Relaxed structures: amorphous In36Zn35Sn29 oxide

A learned potential made each cell by melting and quenching, and DFT then relaxed it at 0 K.

A cell of the glass, with its volume free (In14O59Sn12Zn14), relaxed in r2SCAN+rVV10:
99
Lattice="10.729 0 0 0 10.729 0 0 0 10.729" pbc="T T T"
O 4.611 1.502 0.001
In 1.1 1.586 0.303
In 3.888 5.356 0.448
O 10.1 5.79 0.525
O 2.632 9.968 0.627
O 7.821 7.384 0.724
O 7.601 1.787 0.784
O 7.62 4.419 0.832
O 10.417 3.224 1.073
O 1.817 5.221 1.315
O 3.587 7.307 1.337
Zn 0.729 9.325 1.402
O 5.203 9.542 1.454
Sn 7.194 9.138 1.561
Sn 3.968 0.526 1.697
O 2.6 2.095 1.805
O 4.929 4.187 1.835
O 0.151 0.487 1.88
Sn 6.658 3.019 2.143
Zn 9.011 0.935 2.15
Sn 7.773 5.993 2.156
Sn 0.196 4.689 2.417
Zn 2.229 6.936 2.675
Zn 4.747 8.093 2.743
O 5.343 1.622 2.844
O 6.68 7.595 3
O 7.948 10.228 2.963
O 9.496 5.949 3.148
O 0.96 8.375 3.109
Zn 3.905 3.354 3.202
O 8.141 2.209 3.349
O 3.061 0.003 3.393
In 1.402 1.455 3.392
O 7.096 4.634 3.419
O 0.23 3.21 3.8
O 1.355 5.648 3.884
O 3.582 7.773 4.175
Zn 6.876 0.716 4.267
In 10.56 7.16 4.576
O 2.822 2.751 4.711
In 2.337 9.368 4.732
O 4.767 4.763 4.809
Zn 9.459 2.59 4.897
Zn 7.187 8.323 4.92
O 0.818 0.248 4.975
O 9.111 8.61 5.029
O 6.136 9.903 5.329
O 6.283 2.466 5.401
Sn 6.754 4.699 5.402
Zn 4.283 6.562 5.437
O 8.745 0.879 5.647
In 1.512 4.306 5.621
O 7.528 6.511 5.804
Sn 10.024 10.09 5.923
O 0.886 8.461 6.034
In 4.489 3.024 6.219
O 8.408 3.751 6.216
O 0.046 5.764 6.205
Zn 2.017 1.444 6.273
O 0.366 2.646 6.437
O 3.075 10.468 6.503
O 2.815 5.876 6.599
O 5.195 7.599 7.013
In 7.448 1.887 7.063
In 5.072 9.874 7.122
O 5.756 4.61 7.239
O 2.809 3.097 7.371
In 9.354 5.088 7.514
In 1.427 7.117 7.573
Zn 7.083 7.315 7.638
O 10.677 10.538 7.743
O 5.057 1.598 7.912
O 7.447 0.121 8.09
Zn 0.234 2.005 8.24
In 4.269 5.928 8.188
Zn 1.918 10.144 8.165
O 8.597 8.281 8.406
O 10.683 6.378 8.795
O 2.486 8.469 8.773
O 7.91 5.822 8.878
O 7.504 2.785 9.01
O 1.978 1.082 9.086
O 10.19 3.829 9.058
Zn 6.531 4.456 9.141
Sn 3.582 2.428 9.167
O 4.934 9.803 9.207
In 9.178 10.155 9.246
O 2.505 5.913 9.444
O 4.663 4.157 9.584
In 6.28 0.706 9.757
O 9.969 1.336 9.885
O 4.977 6.913 9.922
Sn 9.249 7.193 9.993
Sn 0.891 4.98 10.129
O 2.02 3.314 10.164
Sn 3.813 8.564 10.334
Sn 8.878 3.014 10.476
O 10.276 8.845 10.633
O 7.602 10.053 10.641

A cell of the glass, with its volume free (In14O59Sn12Zn14), relaxed in r2SCAN+rVV10:
99
Lattice="10.7613 0 0 0 10.7613 0 0 0 10.7613" pbc="T T T"
O 1.791 6.857 0.022
O 6.551 10.698 0.024
O 1.3 1.107 0.222
Sn 6.755 5.701 0.166
Zn 0.357 10.119 0.38
Zn 4.737 2.75 0.591
O 9.253 10.166 0.668
In 8.297 1.301 0.812
O 7.03 7.78 0.788
O 2.887 3.637 0.862
O 4.862 5.986 0.864
In 3.193 0.097 1.202
O 6.672 2.498 1.383
In 5.001 7.973 1.486
Sn 0.96 2.579 1.623
Zn 9.267 5.439 1.743
Sn 0.976 7.142 1.827
O 9.78 7.405 1.988
O 1.334 9.17 1.986
Zn 5.935 0.53 2.107
Zn 3.535 5.109 2.071
O 0.357 5.186 2.131
O 9.786 2.139 2.167
O 7.369 5.351 2.153
O 4.382 1.683 2.32
O 4.626 9.804 2.484
O 1.879 0.867 2.61
In 8.761 9.079 2.565
O 2.69 6.739 2.748
O 7.666 0.089 2.759
In 6.408 3.698 3.057
O 1.653 3.29 3.319
O 5.307 7.365 3.485
O 4.372 4.216 3.573
Zn 7.037 6.597 3.827
Sn 1.276 10.205 3.854
O 10.096 10.159 3.906
In 3.306 2.251 4.023
In 8.937 1.21 4.058
In 0.43 4.594 4.278
O 8.181 8.083 4.368
O 7.134 2.352 4.455
In 4.895 9.068 4.503
O 9.215 5.053 4.568
Zn 2.504 7.12 4.636
O 2.718 9.094 4.837
O 6.591 5.011 4.868
O 2.012 0.915 5.104
O 0.724 6.542 5.133
Zn 9.607 6.94 5.133
O 4.715 0.055 5.612
O 9.927 2.146 5.619
Sn 4.723 4.814 5.555
O 4.562 2.792 5.743
Zn 8.169 3.927 5.656
O 7.715 0.26 5.876
O 1.646 3.943 5.877
O 3.415 6.212 6.039
Sn 6.101 1.521 6.108
O 5.997 8.008 6.111
Zn 1.025 2.221 6.428
In 7.799 9.064 6.446
Sn 2.754 10.483 6.615
O 0.796 9.928 6.66
O 9.279 7.681 6.932
O 7.537 2.831 7.11
In 1.472 5.522 7.153
In 9.094 1.283 7.411
O 5.463 5.15 7.4
O 2.603 1.449 7.545
Sn 5.618 7.174 7.862
O 10.161 5.041 8.009
O 1.404 7.399 7.992
O 5.802 1.191 8.103
Sn 10.654 8.842 8.078
O 3.72 9.466 8.075
O 8.998 10.122 8.165
O 0.034 2.254 8.289
Zn 8.993 6.439 8.608
O 6.373 9.021 8.578
O 2.451 4.258 8.763
Zn 6.649 2.807 8.896
Zn 4.283 4.767 8.933
O 7.088 6.474 9.049
O 4.089 6.808 9.049
In 2.031 2.151 9.331
Sn 5.116 10.509 9.322
Sn 9.755 3.672 9.386
Sn 2.653 8.154 9.416
O 1.214 9.564 9.527
O 8.426 2.17 9.62
O 9.656 7.938 9.627
O 5.702 4.006 10.046
In 7.945 9.068 10.079
O 3.957 1.198 10.252
Zn 1.908 4.98 10.517
O 8.684 4.971 10.589
O 0.473 3.615 10.676
O 3.927 9.181 10.712

A cell of the glass, with its volume free (In16O60Sn11Zn14), relaxed in r2SCAN+rVV10:
101
Lattice="10.8626 0 0 0 10.8626 0 0 0 10.8626" pbc="T T T"
O 4.762 1.969 0.058
Zn 1.385 5.266 0.103
O 3.295 5.113 0.594
Zn 5.203 9.38 0.598
O 9.126 8.362 0.73
Zn 7.435 6.844 0.792
O 10.082 0.465 1.023
O 1.762 1.092 1.177
O 3.705 7.964 1.17
O 5.747 5.359 1.3
Sn 8.481 10.186 1.367
O 7.429 1.178 1.618
Zn 3.586 1.345 1.586
O 0.025 5.609 1.569
Sn 10.809 7.665 1.595
O 1.217 9.242 1.559
O 4.482 10.456 2.148
O 8.925 3.841 2.165
Zn 7.009 4.572 2.492
In 4.147 6.075 2.458
O 8.149 6.33 2.542
O 6.911 9.522 2.452
Sn 0.569 0.171 2.591
O 4.955 2.139 2.663
Zn 8.804 2.095 2.993
In 3.253 8.957 3.063
Sn 6.082 0.528 3.184
O 9.7 9.998 3.154
Sn 9.873 5.379 3.32
Zn 7.365 7.852 3.433
O 10.715 1.84 3.475
O 2.49 7.026 3.459
O 10.486 7.361 3.544
O 3.487 4.581 3.785
O 5.637 6.966 3.856
O 6.598 3.706 4.072
O 1.677 10.049 4.05
O 7.787 1.016 4.254
In 4.516 2.951 4.521
O 0.553 4.619 4.55
O 2.763 1.774 4.793
Zn 0.712 8.445 4.755
O 4.219 9.157 4.931
Sn 2.418 5.698 5.031
O 5.291 0.839 5.101
In 0.937 2.556 5.133
O 9.002 5.6 5.195
O 7.639 8.612 5.223
In 8.993 10.429 5.161
Zn 3.418 0.047 5.385
Sn 5.48 7.784 5.705
In 7.166 4.597 5.788
O 1.282 7.014 5.991
O 10.804 0.936 6.15
O 4.021 6.39 6.211
O 10.405 9.176 6.222
O 5.343 3.464 6.439
Zn 10.493 5.088 6.395
O 2.413 4.164 6.537
In 8.918 7.527 6.522
In 6.514 1.556 6.622
O 7.998 3.048 6.829
O 6.878 6.405 6.765
O 8.124 0.238 7.033
O 0 3.37 7.196
O 2.865 10.6 7.269
O 5.641 8.604 7.54
Sn 0.782 10.54 7.477
In 4.236 4.809 7.56
In 9.414 1.91 7.704
O 10.25 6.411 7.79
In 1.431 7.143 8.054
Zn 4.011 9.258 8.192
Sn 1.575 3.56 8.437
O 8.446 8.242 8.493
O 5.891 1.243 8.618
Zn 8.36 10.123 8.712
O 10.205 0.251 8.821
O 1.656 1.528 8.816
In 6.669 7.132 8.781
O 0.986 9.07 8.771
O 3.616 3.33 9.015
O 1.966 5.394 8.977
In 3.813 1.196 9.092
O 3.228 7.716 9.081
O 5.269 5.499 9.252
Zn 9.756 7.255 9.608
O 8.863 2.212 9.839
O 3.856 10.192 10.063
O 0.333 3.605 10.243
O 8.401 5.943 10.182
Sn 6.899 1.564 10.426
O 7.439 10.462 10.418
In 0.225 1.465 10.451
Zn 4.235 6.804 10.453
O 0.681 7.246 10.585
In 2.196 8.922 10.561
O 6.861 3.535 10.707
Sn 4.901 4.045 10.735
O 6.076 7.826 10.669
In 9.04 4.093 10.813

A cell of the glass, with its volume free (In14O59Sn12Zn14), relaxed in r2SCAN+rVV10:
99
Lattice="10.6973 0 0 0 10.6973 0 0 0 10.6973" pbc="T T T"
Zn 6.291 0.533 0.071
O 9.986 6.118 0.533
Zn 3.155 8.828 0.694
O 9.107 9.015 0.681
O 1.24 9.279 0.658
O 7.615 1.854 0.856
O 3.741 4.703 1.128
Zn 2.08 5.878 1.107
O 7.1 7.126 1.162
O 10.227 0.738 1.311
O 1.973 1.84 1.258
Sn 0.102 2.633 1.334
O 4.599 2.015 1.389
Sn 8.244 5.384 1.403
Zn 10.692 7.809 1.37
O 4.456 7.509 1.508
O 6.199 10.171 1.747
O 6.518 4.325 1.755
O 1.279 4.119 2.15
O 9.341 3.61 2.307
Zn 5.084 5.53 2.346
Sn 3.156 3.256 2.415
O 3.265 10.039 2.355
In 1.289 10.656 2.398
Zn 8.847 9.888 2.48
O 1.237 6.758 2.589
Sn 5.938 8.359 2.622
Sn 4.767 0.534 2.893
In 7.653 2.421 2.932
O 9.043 6.097 3.097
O 10.689 9.122 3.165
O 7.708 8.567 3.623
In 10.642 4.831 3.677
O 8.534 0.614 3.785
O 3.339 1.796 3.752
O 4.16 4.484 3.848
O 5.742 6.67 3.77
O 5.993 1.695 3.939
O 0.722 1.199 3.979
O 5.355 9.703 4.215
Sn 1.186 7.933 4.253
O 7.316 4.029 4.439
In 7.671 6.581 4.528
O 3.094 7.887 4.724
Zn 5.374 3.292 4.927
O 1.71 3.817 4.942
Zn 7.222 10.236 4.878
Zn 10.012 0.216 5.087
O 0.369 6.352 5.133
In 4.147 6.144 5.214
Sn 2.105 1.871 5.36
O 9.924 4.025 5.611
O 0.504 8.995 5.869
O 2.806 0.09 6.024
In 4.271 9.209 5.991
Sn 8.039 3.718 6.302
O 8.579 9.754 6.271
O 4.072 2.637 6.393
O 8.257 6.395 6.444
O 5.347 7.377 6.408
Sn 0.928 4.94 6.476
O 0.467 1.105 6.589
O 7.465 1.813 6.619
O 6.183 4.473 6.826
O 2.868 5.739 6.898
In 9.583 7.986 7.044
O 5.595 10.428 7.148
Zn 5.591 1.683 7.315
Sn 1.449 10.067 7.386
Zn 7.871 0.139 7.719
O 1.557 3.627 7.835
In 6.457 6.332 7.846
O 2.978 8.797 7.826
In 3.749 4.071 7.922
O 0.306 6.307 7.902
O 9.061 3.693 8.102
In 0.163 2.242 8.328
Zn 2.149 7.12 8.387
O 10.678 9.131 8.461
Zn 5.067 9.488 8.735
O 8.392 7.159 8.847
O 9.252 1.027 9.023
O 1.444 0.645 9.107
O 5.091 5.194 9.218
O 6.322 2.161 9.268
In 9.687 5.45 9.293
O 5.786 7.774 9.357
O 7.19 10.054 9.455
O 3.726 2.871 9.562
Sn 8.235 2.632 9.794
O 10.325 3.259 10.223
O 7.876 4.617 10.231
O 2.567 6.905 10.246
In 10.427 10.266 10.203
In 3.099 1.138 10.328
Sn 7.568 8.286 10.273
O 4.303 10.212 10.336
Zn 4.508 6.666 10.36
In 5.401 3.603 10.669

A cell of the glass, with its volume free (In14O59Sn12Zn14), relaxed in r2SCAN+rVV10:
99
Lattice="10.8291 0 0 0 10.8291 0 0 0 10.8291" pbc="T T T"
O 8.292 1.966 0.146
In 4.005 6.31 0.202
O 7.623 7.435 0.217
O 2.821 4.517 0.315
Zn 7.461 9.421 0.326
O 5.048 2.722 0.5
O 8.318 4.794 0.725
O 0.318 10.249 0.792
O 2.442 7.431 1.002
O 0.796 2.127 1.15
In 6.422 4.284 1.235
In 5.01 0.775 1.265
O 0 5.464 1.294
Sn 9.059 6.545 1.408
Zn 1.858 0.531 1.525
O 3.42 10.387 1.636
O 10.725 7.92 1.672
Zn 7.796 1.441 1.98
In 3.491 3.63 2.034
O 4.805 5.426 1.974
O 6.687 10.61 1.967
O 8.405 8.75 2.41
In 1.273 6.539 2.659
Sn 10.223 9.61 2.74
O 7.161 3.12 2.844
O 9.262 0.584 2.893
O 4.508 2.144 3.034
In 10.761 1.963 3.145
O 5.1 8.188 3.132
O 2.383 4.865 3.258
O 8.562 6.123 3.264
Zn 3.499 9.333 3.311
O 1.033 10.721 3.317
Sn 6.763 9.16 3.51
Zn 4.296 6.372 3.648
O 10.316 3.788 3.83
Zn 8.484 4.283 4.035
O 2.602 7.691 4.038
O 1.781 2.295 4.173
Sn 5.729 2.965 4.393
O 10.593 8.529 4.37
O 5.384 4.938 4.578
O 0.536 6.113 4.749
Sn 1.216 4.17 4.83
O 3.487 10.613 4.843
O 6.478 10.719 4.753
In 9.254 7.058 5.111
O 7.225 7.888 5.084
Sn 1.599 0.5 5.207
O 7.491 2.752 5.376
O 10.431 1.276 5.566
Zn 6.491 6.138 5.585
Sn 1.291 7.833 5.696
O 8.277 5.283 5.797
In 8.261 0.818 5.883
O 4.893 2.055 5.951
O 2.848 4.374 5.993
Sn 4.945 0.025 6.237
O 1.439 9.692 6.418
O 8.875 9.758 6.372
O 0.356 4.025 6.821
Zn 7.082 8.954 6.816
O 10.446 7.445 6.909
O 1.833 1.579 6.961
Zn 3.462 2.668 6.983
O 5.051 8.892 6.994
O 2.536 6.923 7.115
In 7.623 3.914 7.236
O 6.673 0.196 7.345
Zn 4.427 7.088 7.406
Sn 10.758 2.124 7.491
O 5.947 5.881 7.478
O 8.768 2.088 7.674
Sn 2 5.037 7.695
O 3.883 0.353 7.966
Zn 1.959 10.621 8.128
In 9.637 9.304 8.218
O 7.826 8.017 8.314
Zn 10.096 6.355 8.501
O 0.085 0.321 8.596
O 3.222 3.723 8.583
O 6.562 3.006 8.795
O 8.489 5.24 8.787
In 4.496 9.556 9.133
In 7.184 1.043 9.183
O 0.924 5.586 9.239
Sn 6.886 6.562 9.255
O 10.562 2.898 9.509
Zn 4.855 3.548 9.517
O 4.883 7.535 9.505
O 2.421 9.412 9.609
O 10.436 7.998 9.655
O 8.619 10.386 9.867
Zn 8.685 3.678 10.017
O 5.718 5.222 10.263
O 5.833 10.599 10.32
In 10.161 0.967 10.511
In 0.851 4.121 10.808
Sn 1.107 8.505 10.794
